Relaxed crystal structures

(NO2)IrF6 (Cmmm), relaxed in r2SCAN+rVV10:
{"group": "Cmmm", "cell": {"a": 6.727, "b": 6.567, "c": 5.638}, "sites": [["Ir", "2a", 0, 0, 0], ["N", "2c", 0.5, 0, 0.5], ["O", "4j", 0, 0.3302, 0.5], ["F", "4i", 0, 0.2816, 0], ["F", "8o", 0.1938, 0, 0.247]]}

IrN6F (Pnma), relaxed in r2SCAN+rVV10:
{"group": "Pnma", "cell": {"a": 5.739, "b": 11.473, "c": 7.91}, "sites": [["Ir", "4c", 0.8765, 0.25, 0.2568], ["F", "4c", 0.8763, 0.25, 0.0111], ["N", "4c", 0.8781, 0.25, 0.6395], ["N", "4c", 0.3771, 0.25, 1.0002], ["N", "8d", 0.8764, 0.0834, 0.2481], ["N", "8d", 0.8764, 0.9867, 0.2381]]}

IrN4F2 (I41/a), relaxed in r2SCAN+rVV10:
{"group": "I4_1/a", "origin": 1, "cell": {"a": 13.811, "c": 8.78}, "sites": [["Ir", "16f", 0.0416, 0.1663, 0.1126], ["F", "16f", 0.9663, 0.1288, 0.9288], ["F", "16f", 0.1302, 0.2157, 0.9637], ["N", "16f", 0.1241, 0.1881, 0.2798], ["N", "16f", 0.1732, 0.1878, 0.3793], ["N", "16f", 0.9514, 0.11, 0.253], ["N", "16f", 0.904, 0.0745, 0.3377]]}

IrN3F3 (P212121), relaxed in r2SCAN+rVV10:
{"group": "P2_12_12_1", "cell": {"a": 9.479, "b": 8.949, "c": 9.435}, "sites": [["Ir", "4a", 0.2163, 0.2205, 0.147], ["Ir", "4a", 0.6594, 0.6788, 0.7303], ["F", "4a", 0.021, 0.2925, 0.1033], ["F", "4a", 0.1134, 0.0419, 0.2203], ["F", "4a", 0.2363, 0.118, -0.0495], ["F", "4a", 0.1845, 0.2973, 0.3334], ["F", "4a", 0.8381, 0.6475, 0.8194], ["F", "4a", 0.7009, 0.8808, 0.6797], ["N", "4a", 0.3995, 0.1463, 0.1838], ["N", "4a", 0.5069, 0.1014, 0.1963], ["N", "4a", 0.2949, 0.4075, 0.0915], ["N", "4a", 0.3412, 0.5176, 0.0685], ["N", "4a", 0.5868, 0.7407, 0.9026], ["N", "4a", 0.5591, 0.7853, 1.0085]]}

IrN3F2 (Fdd2), relaxed in r2SCAN+rVV10:
{"group": "Fdd2", "cell": {"a": 17.754, "b": 19.067, "c": 9.243}, "sites": [["Ir", "16b", 0.0612, 0.0356, 0.142], ["Ir", "16b", 0.964, 0.0621, 0.8202], ["F", "16b", 0.0403, 0.0939, -0.0395], ["F", "16b", 0.1005, 0.9644, -0.0084], ["F", "16b", 0.9206, 0.1631, 0.863], ["F", "16b", 0.097, 0.9815, 0.3051], ["N", "16b", 0.0223, 0.1038, 0.2593], ["N", "16b", -0.0022, 0.1471, 0.3248], ["N", "16b", 0.0272, 0.093, 0.6693], ["N", "16b", 0.0668, 0.1111, 0.5848], ["N", "16b", 0.8867, 0.0368, 0.6886], ["N", "16b", 0.8411, 0.027, 0.6098]]}

Ir2N (P63/mmc), relaxed in r2SCAN+rVV10:
{"group": "P6_3/mmc", "cell": {"a": 2.816, "c": 10.263}, "sites": [["Ir", "4f", "1/3", "2/3", 0.1127], ["N", "2d", "1/3", "2/3", 0.75]]}

Ir2N (P-3m1), relaxed in r2SCAN+rVV10:
{"group": "P-3m1", "cell": {"a": 2.789, "c": 10.841}, "sites": [["Ir", "2d", "1/3", "2/3", 0.1098], ["N", "2d", "1/3", "2/3", 0.7814], ["Ir", "2d", "1/3", "2/3", 0.5997]]}

Ir7N2 (P-3m1), relaxed in r2SCAN+rVV10:
{"group": "P-3m1", "cell": {"a": 2.752, "c": 17.541}, "sites": [["Ir", "2d", "1/3", "2/3", 0.0685], ["N", "2d", "1/3", "2/3", 0.8629], ["Ir", "2d", "1/3", "2/3", 0.75], ["Ir", "2d", "1/3", "2/3", 0.3749], ["Ir", "1b", 0, 0, 0.5]]}
